Relaxed structures: R-3c FeBO3(0001) on R-3c Al2O3(0001)

2 cells of FeBO3(0001) on 2 of Al2O3(0001), with [11-20] along [1-210]; the film is strained by +2.9% and +2.9% in the plane and −1.6% along its normal. The learned potential PET-MAD placed the film on the substrate, for up to three pairs of terminations. DFT then relaxed up to 6 Å on each side of the interface, with the rest of the substrate held and the rest of the film rigid, and the same atoms of each slab alone.

The interface (32 Al, 16 B, 16 Fe and 96 O atoms), relaxed in r2SCAN+rVV10:
160
Lattice="4.7491 0 0 0 8.2256 0 0 0 50.4" pbc="T T F"
Al 0.001 2.742 7.099
Al 2.375 6.855 7.099
O 3.249 0.062 7.292
O 0.804 1.268 7.292
O 3.071 2.781 7.291
O 0.875 4.175 7.292
O 3.178 5.381 7.292
O 0.697 6.894 7.291
Al 2.375 1.37 8.174
Al 0 5.483 8.174
Al 0 0 8.438
Al 2.375 4.112 8.438
O 1.637 0.089 9.438
O 3.853 1.371 9.439
O 1.634 2.649 9.438
O 4.012 4.202 9.438
O 1.478 5.484 9.439
O 4.009 6.762 9.438
Al 0 2.741 10.313
Al 2.375 6.854 10.313
Al 2.374 1.371 10.77
Al 0 5.484 10.77
O 0.727 1.482 11.615
O 3.295 2.742 11.615
O 0.727 4.001 11.615
O 3.102 5.595 11.615
O 0.92 6.855 11.615
O 3.102 8.114 11.615
Al 0 0 12.454
Al 2.375 4.113 12.454
Al 0 2.742 12.936
Al 2.375 6.855 12.936
O 1.454 0 13.774
O 4.022 1.26 13.774
O 1.647 2.853 13.774
O 3.829 4.113 13.774
O 1.647 5.372 13.774
O 4.022 6.966 13.774
Al 2.375 1.371 14.612
Al 0 5.484 14.612
Al 0 0 15.095
Al 2.375 4.113 15.095
O 3.102 0.111 15.933
O 0.92 1.371 15.933
O 3.102 2.631 15.933
O 0.727 4.224 15.933
O 3.295 5.484 15.933
O 0.727 6.743 15.933
Al 0 2.742 16.771
Al 2.375 6.855 16.771
Al 2.375 1.371 17.254
Al 0 5.484 17.254
O 4.022 1.482 18.092
O 1.454 2.742 18.092
O 4.022 4.001 18.092
O 1.647 5.595 18.092
O 3.829 6.855 18.092
O 1.647 8.114 18.092
Al 2.381 4.125 18.927
Al 4.748 8.219 18.926
Al 0.017 2.757 19.391
Al 2.356 6.836 19.43
O 3.238 0.005 20.239
O 3.113 2.87 20.191
O 0.894 4.119 20.247
O 0.748 1.23 20.273
O 3.115 5.373 20.262
O 0.729 6.976 20.339
Al 2.415 1.462 21.053
Al 4.708 5.454 21.303
Al 2.345 4.11 21.53
Al 4.652 8.176 21.55
O 3.789 1.317 22.272
O 1.626 2.619 22.3
O 1.452 5.412 22.364
O 3.924 6.795 22.402
O 3.914 4.131 22.451
Al 4.722 2.657 22.836
O 1.394 0.032 22.967
Al 2.357 6.668 23.106
B 1.561 0.958 24.015
O 0.51 1.824 24.449
O 2.693 0.883 24.755
O 2.346 6.157 24.775
Fe 3.949 1.533 25.898
Fe 1.576 5.804 26.261
O 4.688 0.048 26.937
O 0.124 3.047 26.979
B 1.509 2.985 27.044
O 2.258 4.157 27.032
O 4.528 5.892 27.006
B 3.917 7.13 27.046
O 2.194 1.806 27.14
O 2.557 7.211 27.219
Fe 3.902 4.342 28.229
Fe 1.567 0.323 28.268
O 3.251 0.451 29.424
O 0.563 1.669 29.411
B 3.928 1.655 29.428
O 3.228 2.851 29.427
O 0.84 4.547 29.385
O 2.919 5.741 29.419
B 1.532 5.753 29.422
O 0.833 6.953 29.401
Fe 1.544 3.014 30.582
Fe 3.919 7.127 30.582
O 0.144 0.283 31.761
B 1.543 0.273 31.762
O 2.237 1.479 31.763
O 4.626 3.179 31.763
O 2.519 4.396 31.761
B 3.917 4.385 31.762
O 4.612 5.592 31.763
O 2.252 7.292 31.763
Fe 3.918 1.647 32.941
Fe 1.544 5.76 32.941
O 3.211 0.113 34.121
O 0.848 1.813 34.122
B 1.544 3.019 34.121
O 2.944 3.008 34.12
O 0.837 4.225 34.121
O 3.223 5.926 34.122
O 0.569 7.12 34.12
B 3.918 7.131 34.121
Fe 1.544 0.273 35.301
Fe 3.919 4.385 35.301
O 4.626 0.437 36.481
B 3.917 1.643 36.481
O 2.519 1.654 36.479
O 4.612 2.85 36.481
O 2.252 4.55 36.481
O 0.144 5.767 36.479
B 1.543 5.756 36.481
O 2.237 6.963 36.481
Fe 1.544 3.018 37.66
Fe 3.918 7.131 37.66
B 1.546 0.25 38.783
O 2.935 0.239 38.789
O 0.849 1.447 38.761
O 3.212 3.205 38.778
O 0.552 4.432 38.797
B 3.908 4.409 38.784
O 0.85 7.269 38.821
O 3.225 5.63 38.868
Fe 3.953 1.542 39.896
Fe 1.529 5.826 39.998
O 0.179 2.964 40.908
O 4.576 0.045 41.041
O 2.313 1.884 40.968
B 1.549 3.023 40.999
O 2.14 4.281 41.126
O 2.455 7.121 41.309
B 3.86 7.13 41.26
O 4.559 5.889 41.359
Fe 3.876 4.197 41.938
Fe 1.764 0.558 42.308
O 0.656 1.601 43.267
B 4.061 1.784 43.331
O 3.586 3.121 43.325
O 3.236 0.701 43.368

The strained slab of R-3c FeBO3(0001) alone (16 B, 16 Fe and 48 O atoms), relaxed in r2SCAN+rVV10:
80
Lattice="4.7491 0 0 0 8.2256 0 0 0 32" pbc="T T F"
B 1.679 0.158 6.671
O 3.012 0.409 6.698
O 0.805 1.2 6.684
O 1.273 7.037 6.714
Fe 4.09 1.407 7.775
Fe 1.535 5.92 8.092
O 2.25 4.214 8.738
O 0.148 3.036 8.819
B 1.54 3.007 8.84
O 4.537 5.875 8.944
O 2.237 1.836 9.005
O 4.693 0.032 9.082
B 3.94 7.116 9.06
O 2.566 7.185 9.118
Fe 3.923 4.3 10.086
Fe 1.592 0.368 10.189
O 0.865 4.527 11.245
O 3.246 0.463 11.349
O 0.566 1.676 11.32
B 3.932 1.66 11.331
O 3.236 2.859 11.302
B 1.554 5.739 11.309
O 2.942 5.724 11.295
O 0.858 6.936 11.329
Fe 1.556 3.012 12.464
Fe 3.93 7.125 12.464
O 0.156 0.281 13.643
B 1.554 0.27 13.645
O 2.248 1.476 13.645
O 4.638 3.177 13.645
O 2.53 4.393 13.643
B 3.929 4.383 13.645
O 4.623 5.589 13.645
O 2.263 7.29 13.645
Fe 3.93 1.644 14.823
Fe 1.555 5.757 14.823
O 3.223 0.11 16.003
O 0.86 1.81 16.004
B 1.555 3.016 16.003
O 2.955 3.005 16.003
O 0.848 4.223 16.003
O 3.234 5.923 16.004
O 0.581 7.118 16.003
B 3.93 7.129 16.003
Fe 1.556 0.27 17.183
Fe 3.93 4.383 17.183
O 4.638 0.435 18.363
B 3.929 1.641 18.363
O 2.53 1.651 18.362
O 4.623 2.847 18.363
O 2.263 4.548 18.363
O 0.156 5.764 18.362
B 1.554 5.754 18.363
O 2.248 6.96 18.363
Fe 1.555 3.015 19.542
Fe 3.93 7.128 19.542
O 0.86 1.444 20.643
B 1.558 0.247 20.665
O 2.947 0.236 20.672
O 3.223 3.203 20.66
O 0.564 4.429 20.679
B 3.919 4.406 20.666
O 0.862 7.267 20.704
O 3.236 5.628 20.751
Fe 3.964 1.539 21.778
Fe 1.54 5.823 21.88
O 0.19 2.962 22.79
O 4.587 0.043 22.924
O 2.325 1.881 22.851
B 1.561 3.021 22.881
O 2.151 4.279 23.008
B 3.872 7.128 23.142
O 4.57 5.886 23.241
O 2.467 7.118 23.191
Fe 3.888 4.194 23.82
Fe 1.776 0.555 24.19
O 0.667 1.599 25.149
B 4.073 1.782 25.213
O 3.598 3.118 25.207
O 3.248 0.698 25.25
